Relaxed structures from a DFT study of SiMe3(NHSiMe3) adsorbed on bare W(110)

They can include metastable forms and reference structures, such as a clean host or a free molecule. Learned potentials proposed many of the starting structures, and made any amorphous part.

A slab (C6H19NSi2W64), relaxed in r2SCAN+rVV10 with the first 32 atoms held:
92
Lattice="10.9511 0 0 -3.6504 10.3248 0 0 0 31" pbc="T T F"
W 0.913 1.291 5
W 3.65 1.291 5
W 6.388 1.291 5
W 9.126 1.291 5
W 0 3.872 5
W 2.738 3.872 5
W 5.476 3.872 5
W 8.213 3.872 5
W -0.913 6.453 5
W 1.825 6.453 5
W 4.563 6.453 5
W 7.301 6.453 5
W -1.825 9.034 5
W 0.913 9.034 5
W 3.65 9.034 5
W 6.388 9.034 5
W 0 0 7.235
W 2.738 0 7.235
W 5.476 0 7.235
W 8.213 0 7.235
W -0.913 2.581 7.235
W 1.825 2.581 7.235
W 4.563 2.581 7.235
W 7.301 2.581 7.235
W -1.825 5.162 7.235
W 0.913 5.162 7.235
W 3.65 5.162 7.235
W 6.388 5.162 7.235
W -2.738 7.744 7.235
W 0 7.744 7.235
W 2.738 7.744 7.235
W 5.476 7.744 7.235
W 0.911 1.287 9.477
W 3.645 1.296 9.48
W 6.386 1.292 9.467
W 9.123 1.292 9.472
W 0.006 3.867 9.475
W 2.74 3.875 9.489
W 5.465 3.882 9.489
W 8.213 3.874 9.466
W 1.839 6.445 9.488
W 4.564 6.449 9.489
W -0.911 6.452 9.469
W 7.297 6.454 9.48
W -1.821 9.029 9.476
W 0.913 9.034 9.47
W 3.651 9.034 9.473
W 6.389 9.036 9.477
W 8.202 0.015 11.62
W 4.578 2.566 11.616
W 7.298 2.577 11.634
W 10.016 2.582 11.619
W -1.812 5.164 11.634
W 0.9 5.179 11.615
W 6.405 5.16 11.637
W -2.722 7.745 11.628
W 2.724 7.758 11.615
W -0.907 10.302 11.625
W 1.823 10.322 11.647
W 7.296 10.322 11.627
W 1.819 2.577 11.693
W 0.002 7.744 11.656
W 5.479 7.754 11.666
W 3.658 5.161 11.789
H 2.507 2.068 13.71
H 1.07 3.255 13.75
H 5.885 7.982 13.787
H 6.54 4.485 14.062
H 2.827 5.937 14.217
C 1.844 2.715 14.336
N 3.58 5.25 14.345
H 4.18 8.331 14.296
C 5.116 7.851 14.586
H 7.377 5.832 14.844
C 6.536 5.141 14.949
H 1.3 2.02 14.981
H 4.949 2.53 15.143
Si 4.948 6.089 15.166
Si 2.904 3.894 15.311
H 5.549 8.456 15.393
H 6.741 4.484 15.797
C 4.306 2.856 15.967
H 0.937 5.125 16.116
H 3.876 1.954 16.412
C 1.748 4.581 16.61
H 4.933 3.331 16.72
C 4.641 6.289 17.01
H 1.289 3.755 17.159
H 3.794 6.95 17.21
H 2.211 5.25 17.332
H 5.532 6.773 17.422
H 4.49 5.364 17.565

A slab (C6H19NSi2W64), relaxed in r2SCAN+rVV10 with the first 32 atoms held:
92
Lattice="10.9511 0 0 -3.6504 10.3248 0 0 0 31" pbc="T T F"
W 0.913 1.291 5
W 3.65 1.291 5
W 6.388 1.291 5
W 9.126 1.291 5
W 0 3.872 5
W 2.738 3.872 5
W 5.476 3.872 5
W 8.213 3.872 5
W -0.913 6.453 5
W 1.825 6.453 5
W 4.563 6.453 5
W 7.301 6.453 5
W -1.825 9.034 5
W 0.913 9.034 5
W 3.65 9.034 5
W 6.388 9.034 5
W 0 0 7.235
W 2.738 0 7.235
W 5.476 0 7.235
W 8.213 0 7.235
W -0.913 2.581 7.235
W 1.825 2.581 7.235
W 4.563 2.581 7.235
W 7.301 2.581 7.235
W -1.825 5.162 7.235
W 0.913 5.162 7.235
W 3.65 5.162 7.235
W 6.388 5.162 7.235
W -2.738 7.744 7.235
W 0 7.744 7.235
W 2.738 7.744 7.235
W 5.476 7.744 7.235
W 0.911 1.287 9.477
W 3.645 1.296 9.482
W 6.386 1.291 9.468
W 9.122 1.293 9.473
W 0.006 3.867 9.475
W 2.741 3.873 9.488
W 5.465 3.881 9.487
W 8.213 3.873 9.464
W 1.839 6.444 9.486
W -0.911 6.451 9.467
W 4.563 6.45 9.489
W 7.295 6.456 9.48
W -1.821 9.03 9.475
W 0.913 9.034 9.47
W 3.654 9.032 9.476
W 6.389 9.037 9.478
W 8.203 0.016 11.624
W 10.948 -0.001 11.627
W 4.578 2.564 11.619
W 7.297 2.577 11.64
W 10.014 2.582 11.617
W -1.816 5.164 11.636
W 0.899 5.18 11.611
W 6.407 5.153 11.623
W -2.715 7.746 11.622
W 2.721 7.757 11.614
W -0.906 10.304 11.627
W 1.823 10.322 11.65
W 1.82 2.574 11.695
W 0.004 7.744 11.655
W 5.476 7.758 11.689
W 3.66 5.155 11.784
H 1.018 3.228 13.698
H 6.197 7.57 13.723
H 2.514 2.118 13.76
H 4.486 8.18 13.999
H 7.057 5.13 14.222
H 2.865 5.989 14.163
C 1.79 2.74 14.336
N 3.563 5.253 14.335
C 5.354 7.681 14.454
H 1.244 2.038 14.973
H 6.232 3.854 15.104
C 6.452 4.92 15.117
Si 4.949 6.017 15.188
H 5.76 8.384 15.187
Si 2.726 4.007 15.327
H 4.546 2.371 15.606
H 0.747 5.406 15.72
H 7.099 5.129 15.975
C 3.951 2.98 16.293
C 1.45 4.879 16.374
H 3.371 2.287 16.909
H 4.634 3.517 16.949
H 0.872 4.148 16.945
C 4.499 6.423 16.967
H 3.698 7.166 16.997
H 1.866 5.604 17.073
H 5.378 6.881 17.43
H 4.202 5.58 17.59

A slab (C6H19NSi2W64), relaxed in r2SCAN+rVV10 with the first 32 atoms held:
92
Lattice="10.9511 0 0 -3.6504 10.3248 0 0 0 31" pbc="T T F"
W 0.913 1.291 5
W 3.65 1.291 5
W 6.388 1.291 5
W 9.126 1.291 5
W 0 3.872 5
W 2.738 3.872 5
W 5.476 3.872 5
W 8.213 3.872 5
W -0.913 6.453 5
W 1.825 6.453 5
W 4.563 6.453 5
W 7.301 6.453 5
W -1.825 9.034 5
W 0.913 9.034 5
W 3.65 9.034 5
W 6.388 9.034 5
W 0 0 7.235
W 2.738 0 7.235
W 5.476 0 7.235
W 8.213 0 7.235
W -0.913 2.581 7.235
W 1.825 2.581 7.235
W 4.563 2.581 7.235
W 7.301 2.581 7.235
W -1.825 5.162 7.235
W 0.913 5.162 7.235
W 3.65 5.162 7.235
W 6.388 5.162 7.235
W -2.738 7.744 7.235
W 0 7.744 7.235
W 2.738 7.744 7.235
W 5.476 7.744 7.235
W 0.911 1.292 9.478
W 3.649 1.292 9.473
W 6.383 1.295 9.478
W 9.126 1.288 9.478
W 0.001 3.875 9.477
W 2.744 3.869 9.48
W 5.472 3.872 9.477
W 8.215 3.87 9.477
W -0.914 6.454 9.479
W 1.828 6.452 9.479
W 4.557 6.455 9.482
W 7.3 6.451 9.477
W -1.825 9.037 9.478
W 0.916 9.032 9.475
W 3.651 9.033 9.475
W 6.389 9.033 9.479
W 5.474 0 11.611
W 8.217 0.009 11.635
W -0.913 2.58 11.649
W 1.809 2.571 11.625
W 7.318 2.59 11.625
W -1.825 5.162 11.642
W 0.907 5.153 11.635
W 3.654 5.165 11.642
W 6.399 5.175 11.63
W -0.019 7.737 11.624
W 5.489 7.753 11.633
W -0.919 10.313 11.631
W 7.299 10.322 11.645
W 4.56 2.58 11.687
W 2.738 7.744 11.681
W 8.21 7.743 11.653
H 5.241 2.661 13.764
H 2.05 7.442 13.758
H 3.491 2.558 14.298
H 3.538 8.267 14.425
H 4.694 5.945 14.481
C 4.534 2.536 14.623
H 1.086 4.894 14.6
C 2.579 7.806 14.673
H 7.132 4.53 14.758
H 4.751 1.55 15.04
H 1.926 8.577 15.09
N 4.154 5.432 15.174
C 1.227 5.244 15.631
Si 4.927 3.992 15.751
C 6.774 4.237 15.752
Si 2.765 6.292 15.765
H 0.333 5.806 15.913
H 7.299 3.316 16.02
H 1.271 4.354 16.265
H 7.074 5.018 16.454
H 3.214 3.484 17.498
C 4.302 3.569 17.46
C 2.972 6.874 17.531
H 3.895 7.445 17.652
H 4.714 2.605 17.768
H 2.137 7.521 17.811
H 4.611 4.314 18.196
H 2.994 6.043 18.238

A slab (C6H19NSi2W64), relaxed in r2SCAN+rVV10 with the first 32 atoms held:
92
Lattice="10.9511 0 0 -3.6504 10.3248 0 0 0 31" pbc="T T F"
W 0.913 1.291 5
W 3.65 1.291 5
W 6.388 1.291 5
W 9.126 1.291 5
W 0 3.872 5
W 2.738 3.872 5
W 5.476 3.872 5
W 8.213 3.872 5
W -0.913 6.453 5
W 1.825 6.453 5
W 4.563 6.453 5
W 7.301 6.453 5
W -1.825 9.034 5
W 0.913 9.034 5
W 3.65 9.034 5
W 6.388 9.034 5
W 0 0 7.235
W 2.738 0 7.235
W 5.476 0 7.235
W 8.213 0 7.235
W -0.913 2.581 7.235
W 1.825 2.581 7.235
W 4.563 2.581 7.235
W 7.301 2.581 7.235
W -1.825 5.162 7.235
W 0.913 5.162 7.235
W 3.65 5.162 7.235
W 6.388 5.162 7.235
W -2.738 7.744 7.235
W 0 7.744 7.235
W 2.738 7.744 7.235
W 5.476 7.744 7.235
W 0.913 1.29 9.475
W 3.651 1.293 9.477
W 6.389 1.291 9.476
W 9.13 1.291 9.475
W 0.004 3.869 9.467
W 2.738 3.878 9.494
W 5.457 3.884 9.495
W 8.209 3.872 9.468
W 1.843 6.439 9.485
W 4.564 6.445 9.488
W -0.909 6.453 9.465
W 7.295 6.455 9.467
W -1.828 9.035 9.478
W 0.911 9.034 9.475
W 3.651 9.033 9.474
W 6.386 9.037 9.477
W 1.811 2.561 11.627
W 7.311 2.56 11.61
W 10.029 2.57 11.632
W 9.123 5.163 11.584
W -2.73 7.752 11.628
W -0.003 7.768 11.612
W 2.757 7.767 11.619
W 5.483 7.766 11.632
W -0.918 10.323 11.646
W 1.831 10.316 11.631
W 7.297 10.323 11.649
W 8.21 0 11.655
W 4.553 2.563 11.65
W 0.913 5.143 11.653
W 6.389 5.184 11.656
W 3.643 5.165 11.814
H 0.254 4.944 13.667
H 7.155 4.874 13.653
H 4.252 2.322 13.997
H 0.673 6.697 14.054
H 3.932 6.252 14.238
N 3.684 5.26 14.326
C 0.626 5.674 14.434
H 5.962 2.19 14.479
C 6.672 5.231 14.597
H 6.627 6.321 14.583
C 4.991 2.594 14.776
H 1.883 2.725 14.941
Si 5.074 4.426 15.106
H -0.203 5.642 15.153
H 7.437 4.941 15.329
Si 2.18 5.149 15.305
H 4.661 2.039 15.659
C 1.92 3.377 15.82
H 0.945 3.306 16.31
H 2.417 7.381 16.305
H 2.665 2.977 16.507
C 2.281 6.375 16.716
C 5.11 4.642 16.973
H 5.973 4.066 17.324
H 5.276 5.681 17.267
H 1.329 6.379 17.253
H 3.073 6.198 17.439
H 4.237 4.268 17.507

A slab (C6H19NSi2W64), relaxed in r2SCAN+rVV10 with the first 32 atoms held:
92
Lattice="10.9511 0 0 -3.6504 10.3248 0 0 0 31" pbc="T T F"
W 0.913 1.291 5
W 3.65 1.291 5
W 6.388 1.291 5
W 9.126 1.291 5
W 0 3.872 5
W 2.738 3.872 5
W 5.476 3.872 5
W 8.213 3.872 5
W -0.913 6.453 5
W 1.825 6.453 5
W 4.563 6.453 5
W 7.301 6.453 5
W -1.825 9.034 5
W 0.913 9.034 5
W 3.65 9.034 5
W 6.388 9.034 5
W 0 0 7.235
W 2.738 0 7.235
W 5.476 0 7.235
W 8.213 0 7.235
W -0.913 2.581 7.235
W 1.825 2.581 7.235
W 4.563 2.581 7.235
W 7.301 2.581 7.235
W -1.825 5.162 7.235
W 0.913 5.162 7.235
W 3.65 5.162 7.235
W 6.388 5.162 7.235
W -2.738 7.744 7.235
W 0 7.744 7.235
W 2.738 7.744 7.235
W 5.476 7.744 7.235
W 0.923 1.286 9.473
W 3.662 1.282 9.5
W 6.396 1.301 9.47
W 9.13 1.293 9.475
W 0.004 3.866 9.47
W 2.739 3.869 9.467
W 5.476 3.872 9.479
W 8.227 3.875 9.465
W -0.917 6.451 9.475
W 1.813 6.463 9.483
W 4.557 6.454 9.467
W 7.298 6.454 9.477
W -1.81 9.028 9.497
W 0.912 9.033 9.485
W 3.64 9.04 9.486
W 6.39 9.035 9.467
W 0.008 0.002 11.633
W 1.83 2.586 11.64
W 7.306 2.554 11.645
W 10.032 2.554 11.63
W 0.93 5.131 11.607
W 9.121 5.139 11.626
W 3.655 5.168 11.644
W 6.37 5.177 11.619
W 5.469 7.738 11.635
W 8.194 7.739 11.636
W 2.763 7.755 11.636
W 4.611 10.285 11.635
W 2.734 0.019 11.674
W 4.543 2.619 11.659
W 5.497 0.001 11.751
W -0.027 7.701 11.758
C 5.858 1.902 13.352
H 6.837 2.338 13.713
H 5.885 0.858 13.752
H 5.081 2.431 13.939
H 8.852 4.966 14.022
N 0.078 7.603 14.015
Si 0.8 9.269 13.967
H 0.864 6.956 14.124
H 7.617 7.686 14.066
H 2.318 0.342 14.293
H -0.5 4.636 14.727
C 3.225 0.086 14.857
C -1.429 5.192 14.871
H 2.873 8.223 14.883
C -2.795 7.906 15.002
H 3.73 1.031 15.071
Si -1.17 7.018 15.148
H -2.74 8.988 15.106
C 2.234 9.055 15.197
H 2.881 9.931 15.274
H 9.01 4.764 15.741
H 7.501 7.521 15.793
H -0.744 9.979 15.81
H 1.832 8.836 16.192
C -0.485 7.209 16.88
H 0.472 6.691 16.982
H -0.332 8.249 17.172
H -1.176 6.763 17.6

A slab (C6H19NSi2W64), relaxed in rev-vdW-DF2 with the first 32 atoms held:
92
Lattice="10.9873 0 0 -3.6624 10.3589 0 0 0 31.1023" pbc="T T F"
W 0.916 1.295 5.016
W 3.662 1.295 5.016
W 6.409 1.295 5.016
W 9.156 1.295 5.016
W 0 3.885 5.016
W 2.747 3.885 5.016
W 5.494 3.885 5.016
W 8.24 3.885 5.016
W -0.916 6.474 5.016
W 1.831 6.474 5.016
W 4.578 6.474 5.016
W 7.325 6.474 5.016
W -1.831 9.064 5.016
W 0.916 9.064 5.016
W 3.662 9.064 5.016
W 6.409 9.064 5.016
W 0 0 7.259
W 2.747 0 7.259
W 5.494 0 7.259
W 8.24 0 7.259
W -0.916 2.59 7.259
W 1.831 2.59 7.259
W 4.578 2.59 7.259
W 7.325 2.59 7.259
W -1.831 5.179 7.259
W 0.916 5.179 7.259
W 3.662 5.179 7.259
W 6.409 5.179 7.259
W -2.747 7.77 7.259
W 0 7.77 7.259
W 2.747 7.77 7.259
W 5.494 7.77 7.259
W 0.915 1.292 9.504
W 3.656 1.3 9.508
W 6.407 1.296 9.495
W 9.152 1.297 9.5
W 0.005 3.879 9.503
W 2.751 3.888 9.517
W 5.483 3.893 9.515
W 8.24 3.886 9.493
W -0.914 6.473 9.497
W 1.844 6.466 9.514
W 4.577 6.47 9.517
W 7.322 6.476 9.506
W -1.827 9.06 9.503
W 0.916 9.064 9.497
W 3.665 9.064 9.501
W 6.41 9.065 9.505
W 0.904 5.198 11.647
W 2.733 7.781 11.65
W 8.232 0.016 11.655
W 1.826 2.585 11.72
W 4.595 2.577 11.652
W 7.321 2.589 11.672
W 10.048 2.588 11.651
W -1.823 5.18 11.671
W 6.425 5.174 11.658
W -2.73 7.769 11.661
W 0.002 7.769 11.686
W 5.496 7.781 11.702
W -0.911 10.336 11.659
W 1.829 10.357 11.678
W 7.32 10.356 11.662
W 3.674 5.175 11.819
H 2.551 2.121 13.779
H 1.041 3.236 13.762
H 6.07 7.749 13.798
H 2.849 5.998 14.23
H 4.363 8.308 14.209
H 6.584 4.477 14.293
C 1.824 2.73 14.382
N 3.572 5.279 14.421
C 5.263 7.796 14.584
H 1.286 2.006 15.015
C 6.49 5.052 15.233
H 7.373 5.709 15.297
Si 4.938 6.095 15.293
H 5.718 8.456 15.343
Si 2.772 3.983 15.396
H 4.777 2.53 15.573
H 0.754 5.321 15.896
H 6.544 4.327 16.058
C 4.063 2.959 16.294
C 1.494 4.785 16.514
H 3.537 2.116 16.771
H 4.629 3.483 17.074
H 0.949 4.009 17.074
C 4.491 6.455 17.093
H 1.913 5.497 17.236
H 3.655 7.168 17.16
H 5.369 6.938 17.554
H 4.243 5.575 17.701

A slab (C6H19NSi2W64), relaxed in vdW-DF2 with the first 32 atoms held:
92
Lattice="11.2424 0 0 -3.7475 10.5994 0 0 0 31.8246" pbc="T T F"
W 0.937 1.325 5.133
W 3.747 1.325 5.133
W 6.558 1.325 5.133
W 9.369 1.325 5.133
W 0 3.975 5.133
W 2.811 3.975 5.133
W 5.622 3.975 5.133
W 8.431 3.975 5.133
W -0.937 6.625 5.133
W 1.873 6.625 5.133
W 4.684 6.625 5.133
W 7.495 6.625 5.133
W -1.874 9.274 5.133
W 0.937 9.274 5.133
W 3.747 9.274 5.133
W 6.558 9.274 5.133
W 0 0 7.427
W 2.811 0 7.427
W 5.622 0 7.427
W 8.431 0 7.427
W -0.937 2.65 7.427
W 1.873 2.65 7.427
W 4.684 2.65 7.427
W 7.495 2.65 7.427
W -1.874 5.299 7.427
W 0.937 5.299 7.427
W 3.747 5.299 7.427
W 6.558 5.299 7.427
W -2.811 7.95 7.427
W 0 7.95 7.427
W 2.811 7.95 7.427
W 5.622 7.95 7.427
W 0.937 1.325 9.731
W 3.748 1.326 9.73
W 6.559 1.325 9.729
W 9.369 1.325 9.73
W -0.001 3.975 9.728
W 2.81 3.975 9.731
W 5.622 3.975 9.731
W 8.432 3.975 9.729
W -0.937 6.625 9.729
W 1.873 6.625 9.73
W 4.683 6.624 9.729
W 7.495 6.624 9.73
W -1.874 9.274 9.732
W 0.937 9.275 9.73
W 3.747 9.275 9.728
W 6.558 9.275 9.73
W 8.43 0.001 11.949
W 4.686 2.647 11.947
W 7.495 2.647 11.946
W 10.302 2.651 11.947
W -1.869 5.301 11.947
W 0.937 5.303 11.947
W 3.744 5.3 11.948
W 2.81 7.949 11.949
W -2.808 7.952 11.949
W 5.621 7.954 11.944
W 1.873 10.597 11.95
W 11.241 0 11.95
W 1.872 2.649 11.95
W 6.56 5.301 11.952
W 0 7.951 11.953
W -0.937 10.597 11.95
H 1.805 2.983 14.838
H 6.421 5.546 14.761
H 4.908 2.319 15.15
H 4.274 7.881 15.114
H 2.973 5.461 15.743
C 6.595 5.584 15.845
C 1.71 2.888 15.926
H 7.42 6.282 16.021
H 1.441 1.849 16.141
C 4.731 2.232 16.228
H 0.874 3.522 16.238
H 6.924 4.588 16.156
C 4.516 7.859 16.182
H 5.33 8.571 16.346
H 4.5 1.183 16.443
N 3.672 5.042 16.352
H 5.673 2.471 16.733
Si 5.006 6.119 16.737
H 3.64 8.221 16.728
Si 3.324 3.373 16.786
C 5.37 6.1 18.596
C 3.111 3.172 18.658
H 6.168 6.811 18.833
H 2.834 2.142 18.904
H 5.703 5.115 18.935
H 2.327 3.831 19.04
H 4.032 3.403 19.201
H 4.488 6.373 19.18

A slab (C6H19NSi2W64), relaxed in rev-vdW-DF2 with the first 32 atoms held:
92
Lattice="10.9873 0 0 -3.6624 10.3589 0 0 0 31.1023" pbc="T T F"
W 0.916 1.295 5.016
W 3.662 1.295 5.016
W 6.409 1.295 5.016
W 9.156 1.295 5.016
W 0 3.885 5.016
W 2.747 3.885 5.016
W 5.494 3.885 5.016
W 8.24 3.885 5.016
W -0.916 6.474 5.016
W 1.831 6.474 5.016
W 4.578 6.474 5.016
W 7.325 6.474 5.016
W -1.831 9.064 5.016
W 0.916 9.064 5.016
W 3.662 9.064 5.016
W 6.409 9.064 5.016
W 0 0 7.259
W 2.747 0 7.259
W 5.494 0 7.259
W 8.24 0 7.259
W -0.916 2.59 7.259
W 1.831 2.59 7.259
W 4.578 2.59 7.259
W 7.325 2.59 7.259
W -1.831 5.179 7.259
W 0.916 5.179 7.259
W 3.662 5.179 7.259
W 6.409 5.179 7.259
W -2.747 7.77 7.259
W 0 7.77 7.259
W 2.747 7.77 7.259
W 5.494 7.77 7.259
W 0.925 1.29 9.501
W 3.675 1.288 9.525
W 6.417 1.305 9.493
W 9.159 1.298 9.503
W 0.003 3.878 9.498
W 2.749 3.882 9.495
W 5.494 3.884 9.507
W 8.255 3.89 9.493
W -0.919 6.472 9.503
W 1.818 6.484 9.511
W 4.571 6.476 9.496
W 7.321 6.474 9.503
W -1.815 9.059 9.521
W 0.916 9.061 9.512
W 3.653 9.071 9.513
W 6.41 9.064 9.495
W 0.932 5.147 11.64
W 0.009 0 11.669
W 2.741 0.013 11.696
W 1.835 2.59 11.674
W 4.55 2.628 11.691
W 7.329 2.56 11.675
W 10.063 2.563 11.663
W 3.668 5.185 11.677
W 6.394 5.199 11.652
W 9.15 5.159 11.663
W 2.773 7.781 11.667
W 5.493 7.766 11.674
W 8.222 7.768 11.662
W 4.622 10.32 11.667
W -0.032 7.73 11.797
W 1.847 10.356 11.786
C 5.875 1.93 13.396
H 6.859 2.387 13.749
H 5.911 0.892 13.821
H 5.089 2.474 13.975
H 8.823 5.067 14.022
Si 0.838 9.302 14.035
H 0.894 6.968 14.145
N 0.102 7.625 14.06
H 7.952 8.331 14.201
H 2.319 0.215 14.484
H -0.551 4.631 14.688
C -1.463 5.217 14.877
H 2.955 8.232 14.869
C 3.288 0.06 14.989
H 3.743 1.054 15.114
Si -1.128 7.025 15.235
C -2.722 8.003 15.212
C 2.317 9.059 15.223
H 2.964 9.947 15.292
H 7.454 7.363 15.596
H 9.002 4.763 15.738
H -2.669 8.906 15.836
H -0.572 10.013 15.994
H 1.949 8.82 16.235
C -0.348 7.102 16.945
H 0.594 6.532 16.98
H -0.134 8.129 17.271
H -1.033 6.654 17.682

A slab (C6H19NSi2W64), relaxed in vdW-DF2 with the first 32 atoms held:
92
Lattice="11.2424 0 0 -3.7475 10.5994 0 0 0 31.8246" pbc="T T F"
W 0.937 1.325 5.133
W 3.747 1.325 5.133
W 6.558 1.325 5.133
W 9.369 1.325 5.133
W 0 3.975 5.133
W 2.811 3.975 5.133
W 5.622 3.975 5.133
W 8.431 3.975 5.133
W -0.937 6.625 5.133
W 1.873 6.625 5.133
W 4.684 6.625 5.133
W 7.495 6.625 5.133
W -1.874 9.274 5.133
W 0.937 9.274 5.133
W 3.747 9.274 5.133
W 6.558 9.274 5.133
W 0 0 7.427
W 2.811 0 7.427
W 5.622 0 7.427
W 8.431 0 7.427
W -0.937 2.65 7.427
W 1.873 2.65 7.427
W 4.684 2.65 7.427
W 7.495 2.65 7.427
W -1.874 5.299 7.427
W 0.937 5.299 7.427
W 3.747 5.299 7.427
W 6.558 5.299 7.427
W -2.811 7.95 7.427
W 0 7.95 7.427
W 2.811 7.95 7.427
W 5.622 7.95 7.427
W 0.949 1.317 9.73
W 3.744 1.344 9.707
W 6.56 1.326 9.735
W 9.369 1.327 9.727
W 0 3.97 9.722
W 2.81 3.974 9.717
W 5.627 3.977 9.738
W 8.426 3.975 9.737
W -0.936 6.626 9.733
W 1.849 6.64 9.738
W 4.687 6.625 9.724
W 7.487 6.629 9.722
W -1.86 9.255 9.738
W 0.921 9.281 9.749
W 3.749 9.275 9.722
W 6.557 9.278 9.721
W 1.897 2.635 11.939
W 10.293 2.647 11.942
W 4.661 2.679 11.948
W -1.866 5.289 11.929
W 0.929 5.282 11.925
W 3.703 5.333 11.93
W 5.618 7.933 11.947
W 8.415 7.928 11.919
W 2.838 7.968 11.925
W 1.904 10.597 11.927
W 7.482 10.594 11.937
W 8.428 0.006 11.95
W 7.515 2.639 11.984
W 6.53 5.309 11.981
W -0.934 10.587 12.017
W -0.023 7.947 12.161
C 6.347 3.485 13.838
H 5.365 3.102 14.185
H 6.371 4.542 14.185
H 7.105 2.961 14.444
N 0.196 8.076 14.519
H 1.214 8.194 14.547
Si -0.467 9.841 14.502
H 0.924 4.822 14.734
H 9.156 5.589 14.864
H 5.584 0.168 15.081
H -2.839 9.222 15.178
C 4.584 0.203 15.528
H 1.292 0.303 15.521
H 4.291 1.256 15.592
C 1.093 5.423 15.634
H 2.127 5.778 15.607
C -2.06 9.883 15.566
C -1.906 6.198 15.756
Si -0.137 6.843 15.818
H 8.587 6.991 15.776
H 0.994 4.747 16.491
H 0.906 10.407 16.547
H 9.17 5.556 16.629
H -1.877 9.641 16.617
C 0.21 7.631 17.507
H 1.225 8.039 17.552
H -0.484 8.432 17.766
H 0.133 6.863 18.283
